Relaxed structures from a DFT study of Re on W's site in W (Im-3m)

They can include metastable forms and reference structures, such as a clean host or a free molecule. Learned potentials proposed many of the starting structures, and made any amorphous part.

A periodic cell (ReW215), relaxed in r2SCAN:
216
Lattice="-9.507 9.507 9.507 9.507 -9.507 9.507 9.507 9.507 -9.507" pbc="T T T"
W 7.925 7.925 -7.925
W 6.337 6.337 -6.337
W 9.507 6.341 -6.341
W 6.341 9.507 -6.341
W 4.753 4.753 -4.753
W 7.922 4.753 -4.753
W 11.092 4.753 -4.753
W 4.753 7.922 -4.753
W 7.923 7.923 -4.756
W 4.753 11.092 -4.753
W 3.17 3.17 -3.17
W 6.338 3.169 -3.169
W 9.507 3.169 -3.169
W 12.676 3.169 -3.169
W 3.169 6.338 -3.169
W 6.338 6.338 -3.169
W 9.507 6.338 -3.17
W 3.169 9.507 -3.169
W 6.338 9.507 -3.17
W 3.169 12.676 -3.169
W 1.582 1.582 -1.582
W 4.751 1.584 -1.584
W 7.922 1.584 -1.584
W 11.092 1.584 -1.584
W 14.263 1.584 -1.584
W 1.584 4.751 -1.584
W 4.754 4.754 -1.585
W 7.922 4.753 -1.585
W 11.091 4.753 -1.585
W 1.584 7.922 -1.584
W 4.753 7.922 -1.585
W 7.923 7.923 -1.585
W 1.584 11.092 -1.584
W 4.753 11.091 -1.585
W 1.584 14.263 -1.584
Re 0 0 0
W 3.162 0 0
W 6.334 0 0
W 9.507 0 0
W 12.68 0 0
W 15.852 0 0
W 0 3.162 0
W 3.166 3.166 0
W 6.337 3.169 0
W 9.507 3.169 0
W 12.677 3.169 0
W 0 6.334 0
W 3.169 6.337 0
W 6.338 6.338 0
W 9.507 6.338 0
W 0 9.507 0
W 3.169 9.507 0
W 6.338 9.507 0
W 0 12.68 0
W 3.169 12.677 0
W 0 15.852 0
W 1.582 -1.582 1.582
W 4.751 -1.584 1.584
W 7.922 -1.584 1.584
W 11.092 -1.584 1.584
W 14.263 -1.584 1.584
W -1.582 1.582 1.582
W 1.582 1.582 1.582
W 4.751 1.584 1.584
W 7.922 1.584 1.584
W 11.092 1.584 1.584
W 14.263 1.584 1.584
W -1.584 4.751 1.584
W 1.584 4.751 1.584
W 4.754 4.754 1.585
W 7.922 4.753 1.585
W 11.091 4.753 1.585
W -1.584 7.922 1.584
W 1.584 7.922 1.584
W 4.753 7.922 1.585
W 7.923 7.923 1.585
W -1.584 11.092 1.584
W 1.584 11.092 1.584
W 4.753 11.091 1.585
W -1.584 14.263 1.584
W 1.584 14.263 1.584
W 3.17 -3.17 3.17
W 6.338 -3.169 3.169
W 9.507 -3.169 3.169
W 12.676 -3.169 3.169
W 0 0 3.162
W 3.166 0 3.166
W 6.337 0 3.169
W 9.507 0 3.169
W 12.677 0 3.169
W -3.17 3.17 3.17
W 0 3.166 3.166
W 3.17 3.17 3.17
W 6.338 3.169 3.169
W 9.507 3.169 3.169
W 12.676 3.169 3.169
W -3.169 6.338 3.169
W 0 6.337 3.169
W 3.169 6.338 3.169
W 6.338 6.338 3.169
W 9.507 6.338 3.17
W -3.169 9.507 3.169
W 0 9.507 3.169
W 3.169 9.507 3.169
W 6.338 9.507 3.17
W -3.169 12.676 3.169
W 0 12.677 3.169
W 3.169 12.676 3.169
W 4.753 -4.753 4.753
W 7.922 -4.753 4.753
W 11.092 -4.753 4.753
W 1.584 -1.584 4.751
W 4.754 -1.585 4.754
W 7.922 -1.585 4.753
W 11.091 -1.585 4.753
W -1.584 1.584 4.751
W 1.584 1.584 4.751
W 4.754 1.585 4.754
W 7.922 1.585 4.753
W 11.091 1.585 4.753
W -4.753 4.753 4.753
W -1.585 4.754 4.754
W 1.585 4.754 4.754
W 4.753 4.753 4.753
W 7.922 4.753 4.753
W 11.092 4.753 4.753
W -4.753 7.922 4.753
W -1.585 7.922 4.753
W 1.585 7.922 4.753
W 4.753 7.922 4.753
W 7.923 7.923 4.756
W -4.753 11.092 4.753
W -1.585 11.091 4.753
W 1.585 11.091 4.753
W 4.753 11.092 4.753
W 6.337 -6.337 6.337
W 9.507 -6.341 6.341
W 3.169 -3.169 6.338
W 6.338 -3.169 6.338
W 9.507 -3.17 6.338
W 0 0 6.334
W 3.169 0 6.337
W 6.338 0 6.338
W 9.507 0 6.338
W -3.169 3.169 6.338
W 0 3.169 6.337
W 3.169 3.169 6.338
W 6.338 3.169 6.338
W 9.507 3.17 6.338
W -6.337 6.337 6.337
W -3.169 6.338 6.338
W 0 6.338 6.338
W 3.169 6.338 6.338
W 6.337 6.337 6.337
W 9.507 6.341 6.341
W -6.341 9.507 6.341
W -3.17 9.507 6.338
W 0 9.507 6.338
W 3.17 9.507 6.338
W 6.341 9.507 6.341
W 7.925 -7.925 7.925
W 4.753 -4.753 7.922
W 7.923 -4.756 7.923
W 1.584 -1.584 7.922
W 4.753 -1.585 7.922
W 7.923 -1.585 7.923
W -1.584 1.584 7.922
W 1.584 1.584 7.922
W 4.753 1.585 7.922
W 7.923 1.585 7.923
W -4.753 4.753 7.922
W -1.585 4.753 7.922
W 1.585 4.753 7.922
W 4.753 4.753 7.922
W 7.923 4.756 7.923
W -7.925 7.925 7.925
W -4.756 7.923 7.923
W -1.585 7.923 7.923
W 1.585 7.923 7.923
W 4.756 7.923 7.923
W 7.925 7.925 7.925
W 6.341 -6.341 9.507
W 3.169 -3.169 9.507
W 6.338 -3.17 9.507
W 0 0 9.507
W 3.169 0 9.507
W 6.338 0 9.507
W -3.169 3.169 9.507
W 0 3.169 9.507
W 3.169 3.169 9.507
W 6.338 3.17 9.507
W -6.341 6.341 9.507
W -3.17 6.338 9.507
W 0 6.338 9.507
W 3.17 6.338 9.507
W 6.341 6.341 9.507
W 4.753 -4.753 11.092
W 1.584 -1.584 11.092
W 4.753 -1.585 11.091
W -1.584 1.584 11.092
W 1.584 1.584 11.092
W 4.753 1.585 11.091
W -4.753 4.753 11.092
W -1.585 4.753 11.091
W 1.585 4.753 11.091
W 4.753 4.753 11.092
W 3.169 -3.169 12.676
W 0 0 12.68
W 3.169 0 12.677
W -3.169 3.169 12.676
W 0 3.169 12.677
W 3.169 3.169 12.676
W 1.584 -1.584 14.263
W -1.584 1.584 14.263
W 1.584 1.584 14.263
W 0 0 15.852
